Relaxed structures from a DFT study of an O vacancy holding one H in amorphous InGaZnO4 of low density (5.24 g/cm³)

They can include metastable forms and reference structures, such as a clean host or a free molecule. Learned potentials proposed many of the starting structures, and made any amorphous part.

A periodic cell (Ga24HIn24O95Zn24, charge +1), relaxed in HSE06:
168
Lattice="13.3354 0 0 0 13.3354 0 0 0 13.3354" pbc="T T T"
O 13.164 5.098 0.132
O 6.227 8.897 0.133
Ga 11.063 1.369 0.263
H 9.903 5.69 0.259
In 12.895 9.839 0.328
In 1.097 6.639 0.429
O 9.337 2.057 0.5
Zn 7.421 7.32 0.505
O 4.482 11.277 0.486
O 6.655 0.632 0.622
O 4.627 3.345 0.651
Ga 5.661 4.867 0.671
O 3.089 6.922 0.663
Zn 5.003 13.04 0.712
O 10.928 10.045 0.884
Zn 0.086 3.44 0.975
Ga 2.006 0.927 1.247
Ga 9.058 3.733 1.327
Zn 6.054 2.295 1.421
O 7.194 3.946 1.43
O 0.085 8.158 1.442
O 1.759 2.711 1.468
O 8.736 12.504 1.462
O 11.558 0.196 1.644
In 5.685 10.065 1.731
O 3.688 0.542 1.823
In 10.584 11.721 1.948
O 12.046 2.799 2.209
In 3.324 3.81 2.233
O 4.887 5.401 2.349
O 7.855 6.728 2.278
O 4.123 8.901 2.415
O 13.232 10.715 2.374
O 0.838 0.292 2.589
O 1.889 5.38 2.644
In 7.434 0.025 2.761
In 3.48 6.927 2.775
Ga 12.546 1.174 2.868
O 5.877 11.912 2.957
Ga 10.835 4.082 3.068
Ga 0.04 8.975 3.107
O 7.164 9.512 3.167
O 5.959 1.448 3.295
Zn 6.653 5.432 3.262
Ga 0.928 11.915 3.288
O 12.171 5.42 3.356
O 2.721 11.51 3.41
Ga 7.808 7.871 3.718
Ga 3.166 9.761 3.714
In 4.229 13.05 3.737
Ga 0.563 4.913 3.846
O 1.665 8.723 3.935
O 10.4 11.388 3.973
O 3.866 3.133 4.169
O 12.137 8.547 4.334
O 0.609 3.157 4.404
O 12.018 1.004 4.586
O 8.186 0.266 4.748
Ga 5.61 2.662 4.688
O 6.605 4.166 4.735
O 10.617 3.586 4.814
O 6.613 6.883 4.752
Zn 10.607 9.616 4.833
In 6.559 10.646 4.78
Zn 12.057 6.67 4.854
O 3.523 6.964 4.866
O 9.188 8.22 4.886
O 4.472 9.859 4.978
O 0.33 11.87 5.03
O 2.928 0.469 5.12
Ga 9.54 12.399 5.25
In 2.308 2.388 5.283
Zn 12.251 2.769 5.427
O 0.6 5.847 5.47
Zn 1.796 7.48 5.581
O 5.543 12.29 5.73
Ga 12.482 13.068 5.781
O 8.262 11.275 5.894
In 5.089 7.791 5.972
Zn 1.836 12.602 6.126
Ga 6.872 0.192 6.186
Ga 6.934 5.184 6.248
O 5.794 1.724 6.263
O 8.752 5.518 6.348
Ga 9.44 7.189 6.416
O 10.845 12.718 6.523
Zn 10.143 4.165 6.568
O 11.242 6.885 6.587
O 6.447 9.473 6.587
O 10.544 9.759 6.898
O 0.371 0.322 7.015
Zn 0.55 4.586 7.046
In 4.54 10.634 6.951
O 1.702 2.902 7.138
O 0.948 8.296 7.135
O 12.157 3.556 7.233
O 5.895 6.352 7.318
In 8.359 9.895 7.421
O 3.899 8.698 7.492
O 2.633 11.541 7.48
In 12.18 8.486 7.557
O 6.934 3.948 7.668
O 7.575 0.191 7.893
O 8.69 7.927 7.941
Zn 11.207 11.368 7.857
Zn 1.411 10.101 7.988
Ga 0.97 1.561 8.206
O 9.72 3.38 8.336
In 5.814 2.286 8.404
O 12.837 10.395 8.391
O 1.448 5.261 8.654
In 7.066 7.027 8.849
Ga 11.546 2.976 8.976
Ga 8.155 4.068 9.041
In 1.48 7.329 9.022
O 4.853 11.019 8.979
Zn 3.563 5.134 9.093
In 8.859 1.216 9.176
O 4.284 3.454 9.161
O 8.012 10.82 9.239
In 3.422 12.588 9.232
O 5.128 0.498 9.302
O 2.282 0.911 9.313
O 12.737 7.581 9.363
O 10.819 1.325 9.526
O 13.266 2.221 9.538
In 4.222 8.792 9.56
In 6.488 12.292 9.605
O 3.408 6.846 9.726
O 2.062 9.312 9.671
O 10.795 11.73 9.74
O 7.45 2.553 9.839
O 8.187 5.661 9.94
Zn 0.594 4.171 10.011
O 6.229 8.365 10.108
Zn 3.038 2.482 10.165
O 11.96 4.349 10.194
Zn 12.491 10.72 10.306
Ga 9.177 11.543 10.487
Zn 11.598 0.056 10.721
O 8.214 13.163 10.765
O 13.273 12.421 10.874
Ga 12.396 7.696 11.136
O 3.077 12.003 11.233
O 1.783 3.335 11.286
Zn 9.235 6.448 11.314
O 6.035 11.268 11.441
Zn 1.907 9.142 11.613
In 7.14 9.466 11.634
Zn 0.562 1.918 11.68
O 3.895 9.122 11.744
O 11.891 9.421 11.684
O 11.098 6.607 11.769
O 0.755 7.577 11.896
O 8.833 10.666 12.016
Ga 4.348 10.905 12.049
Ga 1.38 12.256 11.969
In 11.646 4.591 12.177
O 10.522 0.076 12.381
O 8.617 7.952 12.354
Zn 10.047 9.306 12.671
O 1.202 10.592 12.741
O 12.279 2.51 12.752
In 8.475 0.199 12.915
O 1.386 0.51 12.898
O 5.972 6.254 12.956
Zn 4.564 7.661 12.959
O 9.679 4.864 13.146

A periodic cell (Ga24HIn24O95Zn24, charge +1), relaxed in r2SCAN:
168
Lattice="13.3354 0 0 0 13.3354 0 0 0 13.3354" pbc="T T T"
Ga 8.511 3.372 0.036
O 13.12 5.07 0.147
O 6.225 8.933 0.135
In 12.871 9.841 0.335
In 1.075 6.621 0.44
O 6.583 0.615 0.497
Zn 7.388 7.321 0.512
O 4.425 11.256 0.525
O 4.428 3.378 0.593
Ga 5.512 4.879 0.57
O 3.083 6.946 0.649
Zn 4.985 13.008 0.674
Zn 0.04 3.36 0.858
O 7.033 3.768 0.929
O 10.895 9.961 0.915
Ga 1.934 0.931 1.211
Zn 5.794 2.2 1.323
O 8.549 12.24 1.416
O 0.089 8.154 1.461
O 11.359 0.229 1.586
O 1.645 2.699 1.552
O 3.636 0.581 1.73
In 5.793 10.166 1.733
In 10.463 11.672 1.91
O 11.931 2.857 2.184
In 3.252 3.821 2.248
O 4.888 5.389 2.316
O 7.774 6.717 2.28
O 4.208 8.947 2.379
O 13.236 10.714 2.362
O 0.709 0.296 2.526
H 8.569 1.768 2.512
O 1.916 5.455 2.646
In 7.569 0.332 2.707
Ga 12.391 1.148 2.788
In 3.511 6.994 2.758
O 5.959 12.034 2.962
Ga 0.088 8.992 3.119
O 7.253 9.581 3.158
O 5.736 1.513 3.296
O 2.726 11.574 3.348
Ga 0.923 11.939 3.255
Ga 11.426 4.045 3.437
Zn 6.524 5.577 3.356
O 12.349 5.59 3.405
Ga 3.216 9.833 3.643
Ga 7.851 7.923 3.68
In 4.265 13.142 3.668
O 1.746 8.733 3.904
Ga 0.746 5.038 3.976
O 10.492 11.488 3.978
O 3.736 3.264 4.229
O 12.217 8.637 4.418
O 0.5 3.266 4.456
O 11.989 1.048 4.556
Ga 5.486 2.732 4.695
In 6.588 10.759 4.747
O 6.511 4.231 4.758
O 6.661 6.99 4.768
O 9.297 8.188 4.798
Zn 10.615 9.688 4.818
O 8.132 0.274 4.867
O 3.581 6.965 4.864
O 4.499 9.928 4.935
O 10.672 3.62 4.957
Zn 12.171 6.791 4.954
O 0.343 11.869 5.015
O 2.891 0.49 5.051
Ga 9.522 12.445 5.249
In 2.208 2.378 5.29
O 0.687 5.933 5.588
Zn 1.932 7.583 5.644
Zn 12.286 2.644 5.656
Ga 12.465 13.052 5.713
O 8.382 11.148 5.804
O 5.545 12.333 5.804
In 5.134 7.842 5.978
Zn 1.843 12.627 6.097
Ga 6.816 0.297 6.218
O 5.712 1.806 6.287
Ga 6.948 5.135 6.315
O 8.766 5.494 6.317
Ga 9.438 7.182 6.351
O 10.851 12.752 6.525
O 11.236 6.794 6.626
O 6.436 9.53 6.592
Zn 10.277 4.344 6.739
O 0.368 0.488 6.87
O 10.572 9.72 6.873
In 4.543 10.691 6.925
Zn 0.587 4.642 7.13
O 1.696 2.961 7.165
O 0.971 8.299 7.156
O 12.177 3.6 7.328
O 5.896 6.343 7.323
In 8.364 9.877 7.408
O 3.853 8.743 7.45
O 2.617 11.589 7.473
In 12.188 8.471 7.551
O 6.984 3.924 7.735
Zn 11.244 11.344 7.778
O 7.533 0.26 7.931
O 8.691 7.9 7.885
Zn 1.446 10.106 7.962
Ga 0.97 1.593 8.207
O 12.874 10.405 8.332
O 9.757 3.431 8.443
In 5.82 2.291 8.463
O 1.473 5.272 8.743
In 7.076 7.035 8.865
O 4.838 11.023 8.995
Ga 11.56 2.996 9.088
Ga 8.169 4.091 9.148
Zn 3.617 5.174 9.132
In 1.476 7.348 9.085
In 8.865 1.246 9.227
O 4.293 3.481 9.221
O 8.006 10.761 9.248
O 2.289 0.95 9.298
In 3.407 12.604 9.251
O 5.116 0.51 9.351
O 12.721 7.599 9.378
In 4.22 8.846 9.538
O 10.834 1.327 9.609
O 13.274 2.202 9.578
In 6.493 12.288 9.591
O 3.439 6.886 9.733
O 2.05 9.354 9.686
O 10.834 11.662 9.653
O 7.46 2.578 9.954
O 8.165 5.697 9.996
Zn 0.631 4.218 10.126
O 6.22 8.406 10.083
Zn 3.02 2.517 10.196
O 12.027 4.394 10.24
Zn 12.545 10.655 10.255
Ga 9.235 11.493 10.429
Zn 11.658 13.283 10.632
O 0.025 12.376 10.736
O 8.238 13.1 10.688
Ga 12.37 7.699 11.159
O 3.094 12.042 11.264
O 1.77 3.299 11.368
Zn 9.165 6.338 11.529
O 6.056 11.322 11.49
Zn 0.497 1.865 11.595
Zn 1.906 9.143 11.635
In 7.135 9.477 11.622
O 3.892 9.154 11.736
O 11.887 9.451 11.675
O 11.072 6.676 11.856
O 0.761 7.562 11.878
O 8.829 10.734 12.033
Ga 1.373 12.24 11.955
Ga 4.353 10.927 12.073
In 11.545 4.639 12.209
O 10.609 13.012 12.299
O 8.574 7.987 12.361
O 9.486 4.627 12.588
O 12.229 2.428 12.731
Zn 10.028 9.281 12.675
O 1.199 10.59 12.754
In 8.372 13.081 12.836
O 1.283 0.501 12.874
O 5.916 6.3 12.923
Zn 4.554 7.744 12.984
O 9.237 1.754 13.234
Ga 11.012 1.145 13.313

A periodic cell (Ga24HIn24O95Zn24, charge +1), relaxed in HSE06:
168
Lattice="13.3354 0 0 0 13.3354 0 0 0 13.3354" pbc="T T T"
Ga 8.525 3.417 0.054
O 13.129 5.082 0.147
O 6.217 8.93 0.156
In 12.872 9.851 0.334
In 1.067 6.641 0.428
O 6.564 0.634 0.453
Zn 7.381 7.314 0.529
O 4.461 11.262 0.504
O 4.439 3.38 0.632
Ga 5.505 4.885 0.592
Zn 4.96 13.036 0.618
O 3.061 6.951 0.676
Zn 0.037 3.375 0.875
O 7.043 3.798 0.935
O 10.903 10.005 0.89
Ga 1.923 0.946 1.2
Zn 5.838 2.216 1.332
O 0.078 8.16 1.446
O 8.527 12.269 1.391
O 11.343 0.231 1.59
O 1.652 2.709 1.554
O 3.619 0.566 1.702
In 5.772 10.164 1.743
In 10.423 11.687 1.891
O 11.936 2.848 2.2
In 3.253 3.823 2.267
O 4.885 5.401 2.33
O 7.781 6.722 2.298
O 13.271 10.709 2.344
O 4.198 8.949 2.395
O 0.7 0.291 2.501
H 8.479 1.763 2.499
In 7.537 0.304 2.729
O 1.934 5.444 2.685
Ga 12.386 1.134 2.788
In 3.512 6.994 2.77
O 5.945 12.038 2.982
Ga 0.093 8.997 3.103
O 7.221 9.584 3.168
Ga 0.933 11.941 3.239
O 5.714 1.51 3.3
O 2.731 11.573 3.337
Ga 11.422 4.03 3.448
Zn 6.527 5.579 3.372
O 12.347 5.564 3.421
In 4.239 13.154 3.619
Ga 7.84 7.932 3.689
Ga 3.213 9.834 3.66
O 1.738 8.741 3.902
O 10.472 11.478 3.945
Ga 0.746 5.031 3.99
O 3.739 3.26 4.238
O 12.21 8.635 4.38
O 0.515 3.264 4.48
O 12.008 1.035 4.554
Ga 5.488 2.726 4.705
O 6.508 4.226 4.773
O 6.651 6.998 4.768
O 9.289 8.18 4.801
Zn 10.611 9.677 4.811
In 6.572 10.759 4.759
O 8.135 0.256 4.872
Zn 12.175 6.803 4.948
O 3.586 6.996 4.866
O 2.901 0.495 5.03
O 10.662 3.584 4.953
O 4.485 9.947 4.952
O 0.361 11.878 4.996
Ga 9.526 12.425 5.237
In 2.222 2.375 5.298
O 0.686 5.935 5.59
Zn 1.92 7.589 5.632
Zn 12.29 2.633 5.657
Ga 12.481 13.043 5.708
O 8.393 11.12 5.774
O 5.583 12.308 5.865
In 5.143 7.835 5.988
Zn 1.861 12.626 6.087
Ga 6.825 0.296 6.232
O 5.719 1.802 6.291
Ga 6.957 5.124 6.326
O 8.772 5.496 6.319
Ga 9.447 7.181 6.355
O 10.867 12.721 6.497
O 11.245 6.828 6.62
O 6.439 9.518 6.578
Zn 10.246 4.296 6.731
O 0.377 0.474 6.869
O 10.58 9.715 6.875
In 4.553 10.678 6.94
Zn 0.585 4.63 7.128
O 1.697 2.943 7.162
O 0.97 8.309 7.155
O 12.173 3.587 7.331
O 5.926 6.346 7.328
In 8.361 9.872 7.383
O 3.888 8.734 7.465
O 2.627 11.586 7.472
In 12.192 8.476 7.565
O 6.99 3.914 7.741
Zn 11.23 11.337 7.79
O 7.53 0.309 7.946
O 8.689 7.909 7.876
Zn 1.439 10.116 7.977
Ga 0.973 1.579 8.207
O 12.866 10.4 8.349
In 5.833 2.281 8.468
O 9.755 3.437 8.456
O 1.478 5.275 8.733
In 7.091 7.047 8.865
O 4.833 11.022 8.996
Ga 11.56 2.99 9.088
Zn 3.608 5.156 9.129
In 1.494 7.35 9.056
O 4.311 3.469 9.223
Ga 8.167 4.095 9.152
O 8.01 10.825 9.174
In 3.417 12.596 9.247
O 2.297 0.932 9.284
In 8.852 1.251 9.254
O 5.12 0.503 9.356
O 12.748 7.596 9.372
In 4.231 8.83 9.543
O 10.816 1.331 9.605
O 13.271 2.185 9.568
In 6.483 12.282 9.592
O 3.44 6.88 9.714
O 2.067 9.338 9.677
O 10.814 11.667 9.662
O 7.463 2.589 9.966
O 8.165 5.705 9.987
Zn 0.641 4.207 10.109
O 6.238 8.415 10.078
Zn 3.05 2.482 10.195
O 12.039 4.365 10.258
Zn 12.525 10.675 10.267
Ga 9.205 11.49 10.415
Zn 11.622 13.284 10.643
O 8.22 13.099 10.705
O 0.001 12.39 10.763
Ga 12.389 7.703 11.146
O 1.788 3.288 11.34
O 3.092 12.031 11.257
Zn 9.175 6.342 11.525
O 6.055 11.288 11.466
Zn 0.504 1.875 11.595
Zn 1.908 9.145 11.623
O 3.895 9.144 11.735
O 11.9 9.44 11.677
In 7.125 9.451 11.654
O 11.089 6.674 11.821
O 0.768 7.562 11.878
Ga 1.373 12.243 11.949
O 8.826 10.68 11.983
Ga 4.357 10.913 12.06
In 11.562 4.658 12.209
O 10.568 13.059 12.309
O 8.57 7.969 12.385
O 9.517 4.648 12.608
O 12.238 2.431 12.746
Zn 10.035 9.275 12.665
O 1.184 10.592 12.735
In 8.364 13.158 12.838
O 1.301 0.504 12.862
O 5.899 6.297 12.94
Zn 4.539 7.736 12.999
Ga 11.009 1.169 13.332
O 9.243 1.798 13.274
